Relaxed structures: Zr2Nb3Fe

The amount of Sc in Zr2Nb3Fe was varied, by putting it in place of one Nb atom in cells of 24 and 12 atoms. In each cell the atoms and the lattice relaxed.

Zr2Nb3Fe (R-3m), relaxed in HSE06:
{"group": "R-3m", "cell": {"a": 5.646, "c": 12.008}, "sites": [["Fe", "3a", 0, 0, 0], ["Nb", "9d", 0, 0.5, 0.5], ["Zr", "6c", 0, 0, 0.3743]]}

Zr2Nb3Fe (R-3m), relaxed in HISS:
{"group": "R-3m", "cell": {"a": 5.659, "c": 11.951}, "sites": [["Fe", "3a", 0, 0, 0], ["Nb", "9d", 0, 0.5, 0.5], ["Zr", "6c", 0, 0, 0.3748]]}

Sc substituting for Nb in Zr2Nb3Fe (R-3m), 8.33% Sc, relaxed in r2SCAN:
{"group": "C2/m", "cell": {"a": 10.415, "b": 11.273, "c": 7.72, "beta": 97.84}, "sites": [["Fe", "4h", 0, 0.2517, 0.5], ["Fe", "4i", 0.2446, 0.5, 0.0072], ["Nb", "2b", 0, 0.5, 0], ["Nb", "4f", 0.25, 0.25, 0.5], ["Nb", "8j", 0.1275, 0.3758, 0.7519], ["Nb", "8j", 0.1276, 0.1249, 0.7481], ["Sc", "2a", 0, 0, 0], ["Zr", "4i", 0.124, 0.5, 0.3769], ["Zr", "4i", 0.1247, 0, 0.3792], ["Zr", "8j", 0.1259, 0.2523, 0.1273]]}

Sc substituting for Nb in Zr2Nb3Fe (R-3m), 8.33% Sc, relaxed in PBEsol:
{"group": "C2/m", "cell": {"a": 10.372, "b": 11.092, "c": 7.626, "beta": 96.8}, "sites": [["Fe", "4h", 0, 0.2515, 0.5], ["Fe", "4i", 0.2458, 0.5, 0.0081], ["Nb", "2b", 0, 0.5, 0], ["Nb", "4f", 0.25, 0.25, 0.5], ["Nb", "8j", 0.1272, 0.125, 0.748], ["Nb", "8j", 0.1273, 0.3758, 0.7521], ["Sc", "2a", 0, 0, 0], ["Zr", "4i", 0.1238, 0.5, 0.3767], ["Zr", "4i", 0.1245, 0, 0.3788], ["Zr", "8j", 0.1258, 0.2524, 0.1273]]}

Sc substituting for Nb in Zr2Nb3Fe (R-3m), 8.33% Sc, relaxed in r2SCAN+rVV10:
{"group": "C2/m", "cell": {"a": 10.387, "b": 11.24, "c": 7.696, "beta": 97.77}, "sites": [["Fe", "4h", 0, 0.2516, 0.5], ["Fe", "4i", 0.2448, 0.5, 0.0071], ["Nb", "2b", 0, 0.5, 0], ["Nb", "4f", 0.25, 0.25, 0.5], ["Nb", "8j", 0.1275, 0.3758, 0.7519], ["Nb", "8j", 0.1275, 0.1249, 0.7483], ["Sc", "2a", 0, 0, 0], ["Zr", "4i", 0.124, 0.5, 0.3769], ["Zr", "4i", 0.1248, 0, 0.379], ["Zr", "8j", 0.1259, 0.2522, 0.1272]]}

Sc substituting for Nb in Zr2Nb3Fe (R-3m), 8.33% Sc, relaxed in HSE06:
{"group": "C2/m", "cell": {"a": 10.335, "b": 11.3, "c": 7.706, "beta": 98.74}, "sites": [["Fe", "4h", 0, 0.2515, 0.5], ["Fe", "4i", 0.2446, 0.5, 0.0054], ["Nb", "2b", 0, 0.5, 0], ["Nb", "4f", 0.25, 0.25, 0.5], ["Nb", "8j", 0.1275, 0.3758, 0.7518], ["Nb", "8j", 0.1282, 0.1246, 0.7478], ["Sc", "2a", 0, 0, 0], ["Zr", "4i", 0.1243, 0.5, 0.3773], ["Zr", "4i", 0.1252, 0, 0.3797], ["Zr", "8j", 0.1259, 0.252, 0.1269]]}

Sc substituting for Nb in Zr2Nb3Fe (R-3m), 8.33% Sc, relaxed in HISS:
{"group": "C2/m", "cell": {"a": 10.319, "b": 11.321, "c": 7.708, "beta": 99.0}, "sites": [["Fe", "4h", 0, 0.2513, 0.5], ["Fe", "4i", 0.2444, 0.5, 0.0045], ["Nb", "2b", 0, 0.5, 0], ["Nb", "4f", 0.25, 0.25, 0.5], ["Nb", "8j", 0.1274, 0.3758, 0.7517], ["Nb", "8j", 0.1284, 0.1245, 0.7475], ["Sc", "2a", 0, 0, 0], ["Zr", "4i", 0.1248, 0.5, 0.3777], ["Zr", "4i", 0.1256, 0, 0.3798], ["Zr", "8j", 0.1256, 0.2519, 0.1262]]}

Sc substituting for Nb in Zr2Nb3Fe (R-3m), 16.7% Sc, relaxed in r2SCAN:
12
Lattice="2.8192 4.9978 0.0009 2.8192 -4.9978 -0.0009 2.8192 1.6658 -7.9974" pbc="T T T"
Zr 5.638 0.007 -7.521
Nb 4.229 -2.499 -5.999
Sc 2.819 0 -5.998
Nb 4.229 2.499 -5.998
Zr 5.638 -0.007 -4.475
Fe 5.638 3.268 -3.977
Zr 2.819 1.698 -3.482
Nb 2.819 -3.332 -2
Nb 1.41 -0.833 -2
Nb 4.229 -0.833 -2
Zr 2.819 1.634 -0.516
Fe 2.819 -4.934 -0.023

Sc substituting for Nb in Zr2Nb3Fe (R-3m), 16.7% Sc, relaxed in PBEsol:
12
Lattice="2.779 4.9304 -0.0014 2.779 -4.9304 0.0014 2.779 1.6472 -7.9806" pbc="T T T"
Zr 5.558 0.01 -7.508
Nb 4.169 -2.462 -5.984
Sc 2.779 0.003 -5.985
Nb 4.169 2.468 -5.986
Zr 5.558 -0.004 -4.462
Fe 5.558 3.227 -3.976
Zr 2.779 1.679 -3.48
Nb 2.779 -3.286 -1.994
Nb 1.39 -0.821 -1.995
Nb 4.169 -0.821 -1.995
Zr 2.779 1.61 -0.511
Fe 2.779 -4.868 -0.013

Sc substituting for Nb in Zr2Nb3Fe (R-3m), 16.7% Sc, relaxed in r2SCAN+rVV10:
12
Lattice="2.8114 4.9805 0.0003 2.8114 -4.9805 -0.0003 2.8114 1.661 -7.9779" pbc="T T T"
Zr 5.623 0.008 -7.501
Nb 4.217 -2.49 -5.984
Sc 2.811 0.001 -5.983
Nb 4.217 2.491 -5.983
Zr 5.623 -0.006 -4.465
Fe 5.623 3.259 -3.968
Zr 2.811 1.691 -3.474
Nb 2.811 -3.32 -1.995
Nb 1.406 -0.83 -1.995
Nb 4.217 -0.83 -1.995
Zr 2.811 1.63 -0.514
Fe 2.811 -4.919 -0.021

Sc substituting for Nb in Zr2Nb3Fe (R-3m), 16.7% Sc, relaxed in HSE06:
12
Lattice="2.8229 5.0099 0.0096 2.8229 -5.0099 -0.0096 2.8229 1.6559 -7.8914" pbc="T T T"
Zr 5.646 -0.005 -7.42
Nb 4.234 -2.516 -5.926
Sc 2.823 -0.011 -5.921
Nb 4.234 2.494 -5.916
Zr 5.646 -0.016 -4.422
Fe 5.646 3.276 -3.92
Zr 2.823 1.697 -3.43
Nb 2.823 -3.343 -1.98
Nb 1.411 -0.839 -1.975
Nb 4.234 -0.839 -1.975
Zr 2.823 1.636 -0.51
Fe 2.823 -4.953 -0.031

Sc substituting for Nb in Zr2Nb3Fe (R-3m), 16.7% Sc, relaxed in HISS:
12
Lattice="2.8275 5.0203 0.0179 2.8275 -5.0203 -0.0179 2.8275 1.6461 -7.8617" pbc="T T T"
Zr 5.655 -0.012 -7.387
Nb 4.241 -2.531 -5.91
Sc 2.828 -0.02 -5.901
Nb 4.241 2.49 -5.892
Zr 5.655 -0.029 -4.415
Fe 5.655 3.278 -3.899
Zr 2.828 1.694 -3.412
Nb 2.828 -3.354 -1.979
Nb 1.414 -0.844 -1.97
Nb 4.241 -0.844 -1.97
Zr 2.828 1.64 -0.51
Fe 2.828 -4.965 -0.041
